Relaxed surfaces of NaSr5Mn6O18 (P63)

Miller indices refer to the conventional cell with roughly a = 9.4 Å, c = 9.0 Å. A slab's termination, or an adsorbate's site, needn't be the most stable one. Unless it was free, the lattice is the bulk crystal's, which may come from another functional.

A (10-10) slab (24 Mn, 4 Na, 72 O and 20 Sr atoms), relaxed in r2SCAN with the first 48 atoms held:
120
Lattice="9.0443 0 0 0 9.3919 0 0 0 31.6491" pbc="T T F"
O 6.76 0.859 12.977
O 2.278 8.537 12.989
O 0.004 2.365 13.097
O 4.525 2.352 13.111
O 0.004 7.021 13.107
O 4.525 7.04 13.111
O 2.266 3.841 13.233
O 6.788 5.546 13.235
O 4.526 4.691 14.446
Na 0.33 0 14.469
Sr 4.547 0 14.469
O 2.278 1.709 14.468
Mn 1.013 3.11 14.462
Mn 3.516 3.143 14.49
Sr 6.799 3.105 14.479
O 0.002 4.696 14.464
Mn 5.535 6.245 14.484
Sr 2.277 6.257 14.496
Mn 8.039 6.285 14.469
O 6.76 7.67 14.471
O 2.238 3.833 15.69
O 6.8 5.55 15.7
O 4.526 2.33 15.816
O 0.004 2.366 15.834
O 0.004 7.027 15.836
O 4.526 7.061 15.814
O 2.278 8.538 15.949
O 6.76 0.863 15.959
O 0.004 0.005 17.203
O 4.525 0 17.185
Sr 2.277 1.591 17.17
Mn 5.535 1.586 17.187
Mn 8.039 1.553 17.16
O 6.8 2.987 17.181
Sr 0.024 4.696 17.18
Na 4.852 4.696 17.18
O 2.238 6.418 17.178
Mn 1.013 7.843 17.165
Mn 3.516 7.803 17.181
Sr 6.799 7.831 17.153
O 6.788 0.855 18.416
O 2.266 8.542 18.414
O 0.002 2.344 18.538
O 0.002 7.048 18.538
O 4.526 7.066 18.543
O 4.526 2.331 18.552
O 2.238 3.837 18.672
O 6.8 5.551 18.66
O 8.83 2.264 7.894
O 0.195 7.164 7.905
O 2.117 3.915 8.023
O 6.925 5.493 8.025
Mn 0.837 3.052 8.901
O 4.528 4.682 8.865
Mn 8.191 6.369 8.913
O 2.198 1.758 9.078
O 6.781 7.656 9.082
Sr 0.061 0.018 9.195
Mn 3.393 3.207 9.19
Sr 6.814 3.285 9.236
O 0.001 4.721 9.238
Sr 2.23 6.118 9.23
Mn 5.644 6.166 9.196
Na 4.921 9.292 9.444
O 4.638 2.278 10.179
O 4.395 7.077 10.201
O 6.863 0.877 10.475
O 0.116 2.451 10.464
O 2.508 3.912 10.512
O 6.555 5.486 10.513
O 8.912 6.982 10.471
O 2.182 8.512 10.49
O 0.011 0.009 11.742
Mn 5.542 1.566 11.73
Mn 3.503 7.831 11.726
O 4.534 9.384 11.746
Sr 2.268 1.57 11.805
Mn 8.044 1.558 11.821
O 6.787 2.992 11.766
Sr 0.01 4.699 11.836
O 2.251 6.401 11.769
Mn 1.005 7.833 11.82
Sr 4.525 4.7 11.891
Sr 6.819 7.82 11.86
Mn 3.522 3.138 19.828
Sr 6.79 3.126 19.844
Sr 2.297 6.267 19.789
Mn 5.527 6.255 19.829
Sr 0.003 9.388 19.758
Sr 4.532 9.389 19.813
O 2.265 1.704 19.884
Mn 1.02 3.13 19.919
O 0.012 4.703 19.903
O 4.533 4.687 19.907
Mn 8.025 6.257 19.923
O 6.774 7.687 19.88
O 7.03 0.784 21.137
O 2.033 8.601 21.136
O 4.638 2.245 21.185
O 2.341 3.819 21.175
O 6.704 5.576 21.16
O 4.39 7.106 21.178
O 8.918 7.011 21.448
O 0.116 2.418 21.471
Na 0.399 4.795 22.205
Sr 2.292 1.411 22.413
Sr 6.752 7.969 22.419
O 4.523 9.367 22.411
Mn 7.915 1.489 22.459
Sr 4.584 4.678 22.454
Mn 1.122 7.922 22.453
O 6.72 2.938 22.571
O 2.259 6.432 22.567
Mn 5.359 1.644 22.748
Mn 3.669 7.718 22.736
O 0.006 0.014 22.784
O 6.639 0.781 23.626
O 2.402 8.595 23.625
O 4.717 6.924 23.744
O 4.308 2.431 23.755

A (10-10) slab (24 Mn, 4 Na, 72 O and 20 Sr atoms, net moment 0.6 μB), relaxed in r2SCAN with the first 48 atoms held:
120
Lattice="9.0443 0 0 0 9.3919 0 0 0 31.5456" pbc="T T F"
O 2.238 3.833 12.985
O 6.8 5.55 12.995
O 4.526 2.33 13.111
O 0.004 2.366 13.129
O 0.004 7.027 13.131
O 4.526 7.061 13.109
O 2.278 8.538 13.245
O 6.76 0.863 13.255
Sr 6.799 7.831 14.448
O 0.004 0.005 14.499
O 4.525 0 14.481
Sr 2.277 1.591 14.466
Mn 5.535 1.586 14.482
Mn 8.039 1.553 14.455
O 6.8 2.987 14.477
Sr 0.024 4.696 14.476
Na 4.852 4.696 14.476
O 2.238 6.418 14.474
Mn 1.013 7.843 14.461
Mn 3.516 7.803 14.476
O 6.788 0.855 15.712
O 2.266 8.542 15.709
O 0.002 2.344 15.834
O 4.526 2.331 15.848
O 0.002 7.048 15.834
O 4.526 7.066 15.838
O 2.238 3.837 15.968
O 6.8 5.551 15.956
Sr 0.006 0 17.187
Sr 4.528 0 17.187
O 2.266 1.705 17.19
Mn 1.013 3.135 17.208
Mn 3.516 3.142 17.166
Sr 6.799 3.152 17.205
O 0.004 4.695 17.167
O 4.526 4.697 17.207
Sr 2.277 6.24 17.169
Mn 8.039 6.25 17.208
Mn 5.535 6.257 17.166
O 6.788 7.687 17.184
O 2.278 3.841 18.419
O 6.76 5.555 18.406
O 0.004 2.325 18.536
O 4.525 2.344 18.541
O 4.525 7.048 18.54
O 0.004 7.061 18.526
O 6.788 0.85 18.665
O 2.266 8.537 18.662
O 0.213 2.436 7.846
O 6.93 0.832 7.936
O 2.235 8.559 7.881
O 4.717 6.918 8.029
O 8.86 6.99 8.027
O 4.435 2.484 8.064
Mn 8.265 1.672 8.874
O 2.238 6.354 8.939
Mn 1.039 7.726 8.925
Mn 3.573 7.827 8.912
Mn 5.619 1.553 8.957
O 6.895 2.945 9.033
O 4.523 9.385 9.005
O 9.034 0.13 9.174
Sr 2.37 1.416 9.173
Sr 0.045 4.742 9.207
Sr 4.521 4.705 9.178
Sr 6.817 7.992 9.218
O 2.324 8.456 10.266
O 6.568 0.874 10.357
O 4.555 2.348 10.446
O 8.956 2.369 10.387
O 2.244 3.816 10.465
O 6.804 5.582 10.462
O 0.12 7.089 10.484
O 4.459 7.085 10.472
O 0.006 4.694 11.748
O 4.524 4.695 11.725
Na 0.346 9.326 11.747
O 2.272 1.698 11.76
Mn 1.021 3.106 11.783
Mn 3.529 3.136 11.794
Sr 6.801 3.06 11.777
Sr 2.283 6.307 11.802
Mn 5.538 6.255 11.789
Mn 8.049 6.301 11.774
O 6.771 7.68 11.778
Sr 4.558 9.388 11.767
Na 0.238 4.72 19.63
Sr 2.293 1.558 19.821
Sr 4.532 4.701 19.753
Sr 6.809 7.783 19.819
O 0.013 0.015 19.887
Mn 5.529 1.548 19.901
Mn 8.019 1.594 19.866
O 6.747 2.988 19.866
O 2.279 6.397 19.884
Mn 1.018 7.803 19.872
Mn 3.512 7.848 19.908
O 4.534 9.381 19.856
O 6.557 5.558 21.149
O 2.228 8.558 21.148
O 6.81 0.846 21.158
O 2.2 3.828 21.186
O 4.587 2.267 21.39
O 8.913 2.3 21.414
O 0.075 7.133 21.386
O 4.388 7.129 21.432
Na 4.905 9.293 22.172
Sr 0.108 0.041 22.31
Sr 6.781 3.358 22.283
Sr 2.256 6.095 22.322
Mn 1.053 3.267 22.448
Mn 5.585 6.19 22.49
O 2.136 1.745 22.632
Mn 3.472 3.142 22.589
O 4.477 4.702 22.596
O 9.018 4.7 22.605
Mn 8.031 6.254 22.624
O 6.759 7.674 22.628
O 2.222 3.944 23.696
O 6.741 5.46 23.705

A (10-11) slab (24 Mn, 4 Na, 72 O and 20 Sr atoms, net moment 2.8 μB), relaxed in r2SCAN with the first 46 atoms held:
120
Lattice="9.3919 0 0 4.6959 12.1636 0 0 0 27.4158" pbc="T T F"
Mn 7.838 0.524 11.494
O 13.228 10.936 11.53
O 7.67 4.764 11.63
Sr 3.105 4.798 11.65
O 8.542 10.784 11.741
Mn 7.843 9.017 11.831
O 9.393 1.302 12.139
O 7.027 7.378 12.145
O 11.758 7.377 12.147
Sr 4.696 1.291 12.155
Mn 6.285 5.713 12.487
O 5.546 3.959 12.567
O 6.418 9.937 12.641
O 10.251 3.765 12.741
Sr 10.983 9.96 12.673
Mn 1.561 2.025 12.844
O 7.027 0.393 13.149
O 2.371 0.387 13.156
O 4.696 6.46 13.164
Na 9.392 6.707 13.38
Mn 7.803 10.889 13.494
O 8.538 9.145 13.582
O 2.991 2.969 13.668
Sr 7.848 2.991 13.66
O 3.833 8.942 13.748
Mn 3.11 7.21 13.841
O 2.365 5.547 14.182
O 7.021 5.553 14.174
O 9.392 11.642 14.165
Na 4.696 11.882 14.388
Mn 1.554 3.915 14.487
O 0.855 2.157 14.59
Sr 6.257 8.172 14.661
O 11.101 8.155 14.683
Mn 6.282 0.23 14.839
O 5.551 1.984 14.763
O 9.391 4.638 15.192
Sr 4.696 4.653 15.179
O 7.061 10.726 15.186
O 11.722 10.727 15.184
Mn 12.535 9.09 15.495
O 3.841 7.319 15.593
Sr 3.135 1.147 15.71
O 7.683 1.168 15.69
Mn 7.831 5.416 15.836
O 8.537 7.166 15.783
O 3.81 1.902 7.613
O 6.219 8.031 7.782
O 7.226 10.742 7.772
Mn 2.912 0.411 7.941
O 9.677 5.185 7.858
O 11.472 11.155 8.23
Mn 6.243 9.471 8.497
O 1.63 1.321 8.646
Na 4.625 5.114 8.643
Sr 6.284 1.431 8.717
O 10.135 7.412 8.812
Mn 10.873 5.6 8.89
O 7.097 3.947 9.143
O 2.432 4.03 9.052
O 4.773 10.059 9.075
Sr 9.513 10.073 9.255
Mn 3.115 2.391 9.403
O 3.771 0.352 9.472
O 2.918 6.587 9.508
Sr 7.862 6.443 9.642
O 8.497 0.481 9.708
Mn 12.426 10.919 9.678
O 4.698 2.979 10.048
O 7.098 9.178 9.992
Sr 9.318 3.113 10.221
O 11.72 9.21 10.205
Mn 10.962 7.576 10.438
O 10.216 5.611 10.514
O 5.55 5.635 10.685
O 11.069 11.795 10.654
Mn 6.283 3.861 10.759
Sr 6.137 11.802 10.814
O 2.355 2.198 11.076
O 7.033 2.189 11.148
O 9.39 8.275 11.139
Sr 4.614 8.435 11.321
Sr 9.366 9.722 16.062
O 7.081 3.738 16.165
O 2.338 3.694 16.268
O 4.657 9.869 16.298
O 5.581 0.324 16.633
Mn 6.3 2.093 16.555
Sr 10.808 6.357 16.627
O 6.352 6.263 16.659
O 0.951 0.247 16.804
Mn 6.326 10.585 16.882
Sr 9.328 2.864 17.204
O 4.747 3.056 17.225
O 6.989 8.893 17.175
O 11.568 8.872 17.238
O 8.5 5.443 17.63
Mn 7.823 7.186 17.637
O 7.821 11.406 17.722
Sr 12.675 11.696 17.754
Mn 3.146 3.541 17.926
O 3.662 5.595 17.868
Sr 4.755 7.911 17.933
O 7.026 2.017 18.206
O 9.277 8.004 18.18
O 2.67 1.839 18.289
Mn 1.562 0.384 18.485
Sr 6.266 4.531 18.588
Na 4.779 0.903 18.656
O 10.993 4.45 18.712
O 5.696 10.786 18.687
Mn 11.312 8.88 18.993
O 6.831 7.115 19.126
O 9.629 1.128 19.169
Mn 2.805 5.484 19.407
O 12.773 9.543 19.367
Sr 7.809 9.497 19.463
O 11.654 7.218 19.575
O 10.219 9.985 19.586
O 3.842 4.058 19.717
